Relaxed structures: Fd-3m Fe3O4(100) on Fm-3m Pd(100)

2 cells of Fe3O4(100) on 9 of Pd(100), with [010] along [011]; the film is strained by −0.8% and −0.8% in the plane and +0.8% along its normal. The learned potential PET-MAD placed the film on the substrate, for up to three pairs of terminations. DFT then relaxed up to 6 Å on each side of the interface, with the rest of the substrate held and the rest of the film rigid, and the same atoms of each slab alone.

The interface (36 Fe, 48 O and 54 Pd atoms), relaxed in r2SCAN+rVV10:
138
Lattice="8.2673 0 0 0 8.2673 0 0 0 35.84" pbc="T T F"
Pd 1.38 1.379 6.547
Pd 4.136 1.379 6.547
Pd 6.891 1.379 6.547
Pd 1.38 4.134 6.547
Pd 4.136 4.134 6.547
Pd 6.891 4.134 6.547
Pd 1.38 6.89 6.547
Pd 4.136 6.89 6.547
Pd 6.891 6.89 6.547
Pd 0.001 0 8.467
Pd 2.757 0 8.467
Pd 5.512 0 8.467
Pd 0.001 2.756 8.467
Pd 2.757 2.756 8.467
Pd 5.512 2.756 8.467
Pd 0.001 5.512 8.467
Pd 2.757 5.512 8.467
Pd 5.512 5.512 8.467
Pd 1.379 1.379 10.398
Pd 4.135 1.379 10.398
Pd 6.891 1.379 10.398
Pd 1.379 4.135 10.398
Pd 4.135 4.135 10.398
Pd 6.891 4.135 10.398
Pd 1.379 6.89 10.398
Pd 4.135 6.89 10.398
Pd 6.891 6.89 10.398
Pd 2.729 0.031 12.328
Pd 5.528 0.011 12.34
Pd 2.748 5.499 12.342
Pd 5.55 5.476 12.335
Pd 8.247 0.003 12.371
Pd 5.536 2.748 12.37
Pd 2.755 2.778 12.372
Pd 8.266 2.759 12.369
Pd 0.009 5.489 12.369
Pd 4.136 6.896 14.128
Pd 1.356 1.404 14.312
Pd 4.112 1.423 14.313
Pd 4.227 4.117 14.332
Pd 6.907 6.796 14.335
Pd 1.333 6.916 14.307
Pd 6.861 1.349 14.381
Pd 6.951 4.072 14.412
Pd 1.402 4.165 14.38
Pd 2.913 5.717 16.082
Pd 5.306 8.106 16.102
Pd 2.644 0.115 16.306
Pd 2.837 2.834 16.326
Pd 5.585 5.439 16.337
Pd 8.196 8.181 16.321
Pd 0.097 2.657 16.37
Pd 5.608 2.598 16.535
Pd 0.162 5.409 16.546
Fe 6.508 0.566 17.998
Fe 2.245 4.551 18.008
Fe 1.41 1.397 18.368
Fe 3.37 7.721 18.646
Fe 7.538 3.546 18.656
O 5.567 3.573 18.845
O 7.516 5.524 18.849
Fe 5.527 5.568 18.774
O 3.321 1.379 18.976
O 7.686 1.528 19.045
O 3.465 5.663 18.96
O 5.416 7.611 18.966
O 1.438 7.758 18.979
O 1.271 3.384 19.054
Fe 4.449 2.495 19.9
Fe 0.323 6.638 19.913
O 5.438 5.637 20.923
O 5.553 1.436 21.025
Fe 7.616 1.486 20.997
Fe 1.342 3.454 21.02
O 7.598 3.478 20.98
O 3.39 3.579 21.042
O 1.383 5.522 21.034
Fe 3.412 5.611 20.979
O 3.5 7.578 21.018
Fe 5.478 7.679 21.019
O 1.293 1.515 21.147
O 7.503 7.694 21.052
Fe 2.411 0.397 22.04
Fe 6.506 4.56 22.004
Fe 5.486 1.437 23.078
O 7.492 1.386 23.075
Fe 3.449 3.517 23.1
O 5.473 3.49 23.148
O 1.375 3.577 23.078
O 3.391 5.515 23.05
Fe 1.343 5.572 23.084
O 7.565 5.628 23.143
O 1.343 7.574 23.147
Fe 7.574 7.628 23.115
O 5.531 7.661 23.066
O 3.476 1.494 23.16
Fe 0.305 2.473 24.15
Fe 4.439 6.606 24.15
O 1.377 1.4 25.24
Fe 3.405 1.439 25.2
O 5.433 1.478 25.16
O 3.444 3.467 25.16
Fe 5.472 3.506 25.2
O 7.5 3.545 25.24
O 5.511 5.534 25.24
O 1.299 5.612 25.16
Fe 7.539 5.573 25.2
Fe 1.338 7.64 25.2
O 7.578 7.601 25.16
O 3.366 7.679 25.24
Fe 6.505 0.406 26.25
Fe 2.372 4.54 26.25
Fe 1.338 1.439 27.3
O 3.366 1.4 27.26
O 7.578 1.478 27.34
O 1.299 3.467 27.34
O 5.511 3.545 27.26
Fe 7.539 3.506 27.3
O 7.5 5.534 27.26
O 3.444 5.612 27.34
Fe 5.472 5.573 27.3
Fe 3.405 7.64 27.3
O 5.433 7.601 27.34
O 1.377 7.679 27.26
Fe 4.439 2.473 28.35
Fe 0.305 6.606 28.35
O 5.511 1.4 29.439
Fe 7.539 1.439 29.4
O 1.299 1.478 29.36
Fe 1.338 3.506 29.4
O 3.366 3.545 29.439
O 7.578 3.467 29.36
O 1.377 5.534 29.439
Fe 3.405 5.573 29.4
O 5.433 5.612 29.36
O 3.444 7.601 29.36
Fe 5.472 7.64 29.4
O 7.5 7.679 29.439

The strained slab of Fd-3m Fe3O4(100) alone (36 Fe and 48 O atoms), relaxed in r2SCAN+rVV10:
84
Lattice="8.2673 0 0 0 8.2673 0 0 0 25.6" pbc="T T F"
Fe 5.9 1.111 7.788
O 3.533 1.391 7.824
O 1.198 3.333 7.762
O 5.619 3.592 7.798
O 7.616 5.601 7.818
O 3.736 5.786 7.908
O 1.56 7.803 7.945
Fe 2.474 4.53 8.026
Fe 1.426 1.436 8.072
O 7.642 1.624 8.059
Fe 7.531 3.685 8.14
Fe 5.723 5.57 8.129
O 5.461 7.616 8.096
Fe 3.476 7.723 8.192
Fe 4.389 2.667 8.893
Fe 0.396 6.699 8.87
O 5.546 1.567 10.009
O 1.522 5.582 9.96
Fe 7.623 1.443 10.088
O 1.414 1.595 10.118
O 7.667 3.577 10.11
O 3.355 3.693 10.085
O 5.533 5.678 10.102
Fe 3.551 5.78 10.133
O 7.665 7.687 10.122
O 3.562 7.762 10.168
Fe 5.672 7.822 10.257
Fe 1.374 3.584 10.353
Fe 2.42 0.495 11.233
Fe 6.556 4.593 11.223
O 7.531 1.441 12.154
Fe 5.52 1.469 12.16
Fe 3.452 3.578 12.207
Fe 1.382 5.615 12.178
O 3.376 5.571 12.188
O 5.537 7.684 12.231
Fe 7.598 7.69 12.228
O 3.512 1.575 12.305
O 5.494 3.535 12.31
O 1.399 3.582 12.302
O 7.653 5.675 12.293
O 1.378 7.665 12.314
Fe 0.313 2.493 13.305
Fe 4.446 6.627 13.305
O 5.441 1.499 14.315
O 3.452 3.487 14.315
O 1.307 5.633 14.315
O 7.586 7.621 14.315
O 1.385 1.421 14.395
Fe 3.413 1.46 14.355
Fe 5.48 3.527 14.355
O 7.508 3.566 14.395
O 5.519 5.554 14.395
Fe 7.547 5.593 14.355
Fe 1.346 7.66 14.355
O 3.374 7.699 14.395
Fe 6.513 0.426 15.405
Fe 2.38 4.56 15.405
O 3.374 1.421 16.415
O 5.519 3.566 16.415
O 7.508 5.554 16.415
O 1.385 7.699 16.415
Fe 1.346 1.46 16.455
O 7.586 1.499 16.495
O 1.307 3.487 16.495
Fe 7.547 3.527 16.455
O 3.452 5.633 16.495
Fe 5.48 5.593 16.455
O 5.441 7.621 16.495
Fe 3.413 7.66 16.455
Fe 4.446 2.493 17.505
Fe 0.313 6.627 17.505
O 1.307 1.499 18.515
O 7.586 3.487 18.515
O 5.441 5.633 18.515
O 3.452 7.621 18.515
O 5.519 1.421 18.595
Fe 7.547 1.46 18.555
Fe 1.346 3.527 18.555
O 3.374 3.566 18.595
O 1.385 5.554 18.595
Fe 3.413 5.593 18.555
Fe 5.48 7.66 18.555
O 7.508 7.699 18.595
